Relaxed structures from a DFT study of COOH adsorbed on Al-terminated θ-CuAl2(001)

They can include metastable forms and reference structures, such as a clean host or a free molecule. Learned potentials proposed many of the starting structures, and made any amorphous part.

A slab (Al64CCu24HO2), relaxed in rev-vdW-DF2 with the first 48 atoms held:
92
Lattice="12.0884 0 0 0 12.0884 0 0 0 25" pbc="T T F"
Al 3.979 0.957 6
Al 10.023 0.957 6
Al 0.957 2.065 6
Al 7.001 2.065 6
Al 5.088 3.979 6
Al 11.132 3.979 6
Al 2.065 5.088 6
Al 8.11 5.088 6
Al 3.979 7.001 6
Al 10.023 7.001 6
Al 0.957 8.11 6
Al 7.001 8.11 6
Al 5.088 10.023 6
Al 11.132 10.023 6
Al 2.065 11.132 6
Al 8.11 11.132 6
Cu 0 0 7.218
Cu 6.044 0 7.218
Cu 3.022 3.022 7.218
Cu 9.066 3.022 7.218
Cu 0 6.044 7.218
Cu 6.044 6.044 7.218
Cu 3.022 9.066 7.218
Cu 9.066 9.066 7.218
Al 2.065 0.957 8.435
Al 8.11 0.957 8.435
Al 5.088 2.065 8.435
Al 11.132 2.065 8.435
Al 0.957 3.979 8.435
Al 7.001 3.979 8.435
Al 3.979 5.088 8.435
Al 10.023 5.088 8.435
Al 2.065 7.001 8.435
Al 8.11 7.001 8.435
Al 5.088 8.11 8.435
Al 11.132 8.11 8.435
Al 0.957 10.023 8.435
Al 7.001 10.023 8.435
Al 3.979 11.132 8.435
Al 10.023 11.132 8.435
Cu 0 0 9.653
Cu 6.044 0 9.653
Cu 3.022 3.022 9.653
Cu 9.066 3.022 9.653
Cu 0 6.044 9.653
Cu 6.044 6.044 9.653
Cu 3.022 9.066 9.653
Cu 9.066 9.066 9.653
Al 3.967 0.941 10.804
Al 10.022 0.945 10.818
Al 0.955 2.067 10.84
Al 6.975 2.071 10.813
Al 5.091 3.962 10.814
Al 11.144 3.966 10.809
Al 2.077 5.089 10.818
Al 8.124 5.087 10.829
Al 3.97 6.983 10.778
Al 10.024 6.987 10.83
Al 0.951 8.135 10.813
Al 11.149 10.019 10.814
Al 2.082 11.144 10.804
Al 8.127 11.14 10.777
Al 6.972 8.138 10.858
Al 5.082 10.029 10.926
Cu 0.007 0.011 12.132
Cu 3.01 3.015 12.132
Cu 9.047 2.998 12.125
Cu 6.074 6.033 12.132
Cu 0.024 6.063 12.125
Cu 9.078 9.036 12.132
Cu 3.033 9.087 12.099
Cu 6.023 12.079 12.099
Al 2.184 0.838 13.079
Al 8.12 0.897 13.094
Al 11.151 2.105 13.104
Al 6.917 3.881 13.09
Al 0.915 3.958 13.104
Al 10.062 5.048 13.136
Al 3.966 5.103 13.106
Al 8.22 6.89 13.089
Al 2.124 6.99 13.094
Al 11.231 8.194 13.09
Al 10.008 11.143 13.107
Al 5.052 2.015 13.152
Al 4.999 7.981 13.158
Al 1.01 10.059 13.152
Al 7.134 10.117 13.161
Al 4.019 11.091 13.389
C 5.725 9.387 14.584
O 4.785 10.327 14.851
O 6.266 8.844 15.746
H 5.819 9.291 16.493

A slab (Al64CCu24HO2), relaxed in rev-vdW-DF2 with the first 48 atoms held:
92
Lattice="12.0884 0 0 0 12.0884 0 0 0 25" pbc="T T F"
Al 3.979 0.957 6
Al 10.023 0.957 6
Al 0.957 2.065 6
Al 7.001 2.065 6
Al 5.088 3.979 6
Al 11.132 3.979 6
Al 2.065 5.088 6
Al 8.11 5.088 6
Al 3.979 7.001 6
Al 10.023 7.001 6
Al 0.957 8.11 6
Al 7.001 8.11 6
Al 5.088 10.023 6
Al 11.132 10.023 6
Al 2.065 11.132 6
Al 8.11 11.132 6
Cu 0 0 7.218
Cu 6.044 0 7.218
Cu 3.022 3.022 7.218
Cu 9.066 3.022 7.218
Cu 0 6.044 7.218
Cu 6.044 6.044 7.218
Cu 3.022 9.066 7.218
Cu 9.066 9.066 7.218
Al 2.065 0.957 8.435
Al 8.11 0.957 8.435
Al 5.088 2.065 8.435
Al 11.132 2.065 8.435
Al 0.957 3.979 8.435
Al 7.001 3.979 8.435
Al 3.979 5.088 8.435
Al 10.023 5.088 8.435
Al 2.065 7.001 8.435
Al 8.11 7.001 8.435
Al 5.088 8.11 8.435
Al 11.132 8.11 8.435
Al 0.957 10.023 8.435
Al 7.001 10.023 8.435
Al 3.979 11.132 8.435
Al 10.023 11.132 8.435
Cu 0 0 9.653
Cu 6.044 0 9.653
Cu 3.022 3.022 9.653
Cu 9.066 3.022 9.653
Cu 0 6.044 9.653
Cu 6.044 6.044 9.653
Cu 3.022 9.066 9.653
Cu 9.066 9.066 9.653
Al 10.007 0.943 10.797
Al 3.975 0.955 10.838
Al 0.951 2.074 10.817
Al 6.989 2.09 10.791
Al 5.111 3.974 10.801
Al 11.137 3.968 10.818
Al 2.083 5.086 10.825
Al 3.984 6.976 10.82
Al 10.009 6.978 10.77
Al 0.941 8.101 10.833
Al 7 8.109 10.819
Al 5.1 10.008 10.81
Al 11.144 10.004 10.819
Al 2.076 11.138 10.822
Al 8.108 11.153 10.811
Al 8.131 5.07 10.902
Cu 6.029 0.013 12.118
Cu 3.052 3.017 12.139
Cu 9.075 3.022 12.082
Cu 3.014 9.049 12.127
Cu 9.066 9.114 12.108
Cu -0.001 12.069 12.126
Cu 0 6.014 12.151
Cu 6.112 6.013 12.167
Al 8.279 6.979 13.011
Al 2.09 0.922 13.111
Al 8.084 0.994 13.12
Al 11.14 2.06 13.093
Al 5.242 2.206 13.061
Al 0.935 3.905 13.096
Al 4.026 5.085 13.13
Al 2.141 6.925 13.09
Al 5.122 8.123 13.102
Al 11.086 8.07 13.131
Al 0.873 9.926 13.082
Al 6.951 10.004 13.094
Al 3.94 11.151 13.1
Al 9.949 11.223 13.078
Al 10.137 4.98 13.267
Al 7.142 3.993 13.388
O 7.983 4.295 15.067
C 9.209 4.693 15.063
O 9.725 4.974 16.26
H 9.024 4.847 16.941

A slab (Al64CCu24HO2), relaxed in rev-vdW-DF2 with the first 48 atoms held:
92
Lattice="12.0884 0 0 0 12.0884 0 0 0 25" pbc="T T F"
Al 3.979 0.957 6
Al 10.023 0.957 6
Al 0.957 2.065 6
Al 7.001 2.065 6
Al 5.088 3.979 6
Al 11.132 3.979 6
Al 2.065 5.088 6
Al 8.11 5.088 6
Al 3.979 7.001 6
Al 10.023 7.001 6
Al 0.957 8.11 6
Al 7.001 8.11 6
Al 5.088 10.023 6
Al 11.132 10.023 6
Al 2.065 11.132 6
Al 8.11 11.132 6
Cu 0 0 7.218
Cu 6.044 0 7.218
Cu 3.022 3.022 7.218
Cu 9.066 3.022 7.218
Cu 0 6.044 7.218
Cu 6.044 6.044 7.218
Cu 3.022 9.066 7.218
Cu 9.066 9.066 7.218
Al 2.065 0.957 8.435
Al 8.11 0.957 8.435
Al 5.088 2.065 8.435
Al 11.132 2.065 8.435
Al 0.957 3.979 8.435
Al 7.001 3.979 8.435
Al 3.979 5.088 8.435
Al 10.023 5.088 8.435
Al 2.065 7.001 8.435
Al 8.11 7.001 8.435
Al 5.088 8.11 8.435
Al 11.132 8.11 8.435
Al 0.957 10.023 8.435
Al 7.001 10.023 8.435
Al 3.979 11.132 8.435
Al 10.023 11.132 8.435
Cu 0 0 9.653
Cu 6.044 0 9.653
Cu 3.022 3.022 9.653
Cu 9.066 3.022 9.653
Cu 0 6.044 9.653
Cu 6.044 6.044 9.653
Cu 3.022 9.066 9.653
Cu 9.066 9.066 9.653
Al 3.964 0.944 10.81
Al 10.018 0.933 10.8
Al 0.932 2.061 10.82
Al 6.999 2.069 10.838
Al 5.093 3.968 10.822
Al 11.13 3.961 10.825
Al 2.057 5.103 10.833
Al 8.118 5.093 10.817
Al 3.96 6.989 10.819
Al 10.012 6.996 10.817
Al 0.934 8.124 10.77
Al 6.988 8.126 10.797
Al 5.109 10.024 10.811
Al 2.065 11.133 10.818
Al 8.134 11.143 10.791
Al 11.114 10.001 10.902
Cu 6.057 0.016 12.118
Cu 3.005 3.03 12.127
Cu 9.061 2.993 12.139
Cu 6.025 6.045 12.126
Cu 3.07 9.067 12.108
Cu 9.067 9.058 12.083
Cu 12.058 6.045 12.151
Cu 12.057 12.021 12.167
Al 0.936 9.854 13.01
Al 8.25 0.803 13.062
Al 2.079 0.922 13.102
Al 11.129 2.018 13.13
Al 5.107 2.104 13.1
Al 0.88 3.903 13.09
Al 6.966 3.954 13.111
Al 9.949 5.11 13.096
Al 3.882 5.171 13.082
Al 2.026 7.046 13.131
Al 8.105 6.993 13.094
Al 5.179 8.183 13.078
Al 7.038 10.048 13.12
Al 3.96 11.181 13.094
Al 11.024 7.996 13.266
Al 10.037 10.991 13.387
C 10.746 8.928 15.061
O 10.344 10.153 15.066
O 11.04 8.417 16.257
H 10.917 9.12 16.937

A slab (Al64CCu24HO2), relaxed in rev-vdW-DF2 with the first 48 atoms held:
92
Lattice="12.0884 0 0 0 12.0884 0 0 0 25" pbc="T T F"
Al 3.979 0.957 6
Al 10.023 0.957 6
Al 0.957 2.065 6
Al 7.001 2.065 6
Al 5.088 3.979 6
Al 11.132 3.979 6
Al 2.065 5.088 6
Al 8.11 5.088 6
Al 3.979 7.001 6
Al 10.023 7.001 6
Al 0.957 8.11 6
Al 7.001 8.11 6
Al 5.088 10.023 6
Al 11.132 10.023 6
Al 2.065 11.132 6
Al 8.11 11.132 6
Cu 0 0 7.218
Cu 6.044 0 7.218
Cu 3.022 3.022 7.218
Cu 9.066 3.022 7.218
Cu 0 6.044 7.218
Cu 6.044 6.044 7.218
Cu 3.022 9.066 7.218
Cu 9.066 9.066 7.218
Al 2.065 0.957 8.435
Al 8.11 0.957 8.435
Al 5.088 2.065 8.435
Al 11.132 2.065 8.435
Al 0.957 3.979 8.435
Al 7.001 3.979 8.435
Al 3.979 5.088 8.435
Al 10.023 5.088 8.435
Al 2.065 7.001 8.435
Al 8.11 7.001 8.435
Al 5.088 8.11 8.435
Al 11.132 8.11 8.435
Al 0.957 10.023 8.435
Al 7.001 10.023 8.435
Al 3.979 11.132 8.435
Al 10.023 11.132 8.435
Cu 0 0 9.653
Cu 6.044 0 9.653
Cu 3.022 3.022 9.653
Cu 9.066 3.022 9.653
Cu 0 6.044 9.653
Cu 6.044 6.044 9.653
Cu 3.022 9.066 9.653
Cu 9.066 9.066 9.653
Al 3.99 0.935 10.828
Al 10.017 0.952 10.814
Al 0.949 2.077 10.824
Al 7.003 2.085 10.824
Al 5.108 3.98 10.816
Al 11.13 3.979 10.848
Al 2.076 5.097 10.808
Al 8.111 5.109 10.788
Al 3.976 6.996 10.824
Al 9.995 6.995 10.784
Al 0.934 8.107 10.811
Al 5.114 10.006 10.764
Al 11.145 10.005 10.795
Al 2.09 11.137 10.818
Al 8.117 11.14 10.823
Al 7.02 8.126 10.879
Cu 0.036 0.001 12.123
Cu 3.032 3.002 12.126
Cu 9.074 3.063 12.142
Cu 12.05 6.037 12.13
Cu 2.98 9.052 12.113
Cu 9.046 9.091 12.089
Cu 6.083 0.008 12.151
Cu 6.062 6.101 12.161
Al 9.817 5.293 13.049
Al 5.137 8.278 13.006
Al 2.198 0.837 13.072
Al 8.196 0.937 13.088
Al 5.159 2.14 13.087
Al 11.174 2.093 13.11
Al 0.939 3.95 13.108
Al 7 4.022 13.128
Al 3.957 5.103 13.103
Al 2.08 6.935 13.087
Al 11.069 8.102 13.123
Al 0.869 9.944 13.077
Al 10.047 11.155 13.082
Al 4.065 11.043 13.157
Al 7.094 10.14 13.3
Al 7.994 7.205 13.417
O 7.52 9.599 15.107
C 7.747 8.34 15.151
O 7.92 7.827 16.367
H 7.821 8.55 17.031

A slab (Al64CCu24HO2), relaxed in rev-vdW-DF2 with the first 48 atoms held:
92
Lattice="12.0884 0 0 0 12.0884 0 0 0 25" pbc="T T F"
Al 3.979 0.957 6
Al 10.023 0.957 6
Al 0.957 2.065 6
Al 7.001 2.065 6
Al 5.088 3.979 6
Al 11.132 3.979 6
Al 2.065 5.088 6
Al 8.11 5.088 6
Al 3.979 7.001 6
Al 10.023 7.001 6
Al 0.957 8.11 6
Al 7.001 8.11 6
Al 5.088 10.023 6
Al 11.132 10.023 6
Al 2.065 11.132 6
Al 8.11 11.132 6
Cu 0 0 7.218
Cu 6.044 0 7.218
Cu 3.022 3.022 7.218
Cu 9.066 3.022 7.218
Cu 0 6.044 7.218
Cu 6.044 6.044 7.218
Cu 3.022 9.066 7.218
Cu 9.066 9.066 7.218
Al 2.065 0.957 8.435
Al 8.11 0.957 8.435
Al 5.088 2.065 8.435
Al 11.132 2.065 8.435
Al 0.957 3.979 8.435
Al 7.001 3.979 8.435
Al 3.979 5.088 8.435
Al 10.023 5.088 8.435
Al 2.065 7.001 8.435
Al 8.11 7.001 8.435
Al 5.088 8.11 8.435
Al 11.132 8.11 8.435
Al 0.957 10.023 8.435
Al 7.001 10.023 8.435
Al 3.979 11.132 8.435
Al 10.023 11.132 8.435
Cu 0 0 9.653
Cu 6.044 0 9.653
Cu 3.022 3.022 9.653
Cu 9.066 3.022 9.653
Cu 0 6.044 9.653
Cu 6.044 6.044 9.653
Cu 3.022 9.066 9.653
Cu 9.066 9.066 9.653
Al 3.959 0.931 10.797
Al 0.946 2.087 10.795
Al 7.003 2.077 10.816
Al 5.101 3.97 10.781
Al 11.155 3.985 10.807
Al 8.109 5.093 10.818
Al 10.001 6.974 10.801
Al 0.948 8.121 10.765
Al 6.979 8.118 10.823
Al 5.09 10.022 10.827
Al 11.137 10.024 10.821
Al 2.066 11.144 10.809
Al 8.129 11.158 10.808
Al 10.027 0.973 10.868
Al 2.067 5.082 10.903
Al 3.929 6.971 10.866
Cu 6.034 0.018 12.116
Cu 12.06 0.041 12.144
Cu 3.019 2.975 12.062
Cu 9.092 3.024 12.146
Cu 0.019 6.045 12.116
Cu 3.014 9.071 12.135
Cu 9.055 9.061 12.114
Cu 5.987 6.05 12.158
Al 8.119 0.936 13.118
Al 2.05 0.969 13.136
Al 5.103 2.087 13.095
Al 11.35 2.3 13.068
Al 6.977 3.945 13.101
Al 10.012 5.119 13.113
Al 8.132 6.955 13.099
Al 11.1 8.134 13.085
Al 5.156 8.216 13.083
Al 7.006 10.049 13.122
Al 0.892 10.056 13.09
Al 3.927 11.205 13.099
Al 9.961 11.162 13.105
Al 4.08 4.856 13.238
Al 1.687 7.405 13.33
Al 1.21 4.152 13.406
C 2.531 5.269 14.716
O 2.258 6.595 14.824
O 2.78 4.711 15.955
H 2.769 5.444 16.605
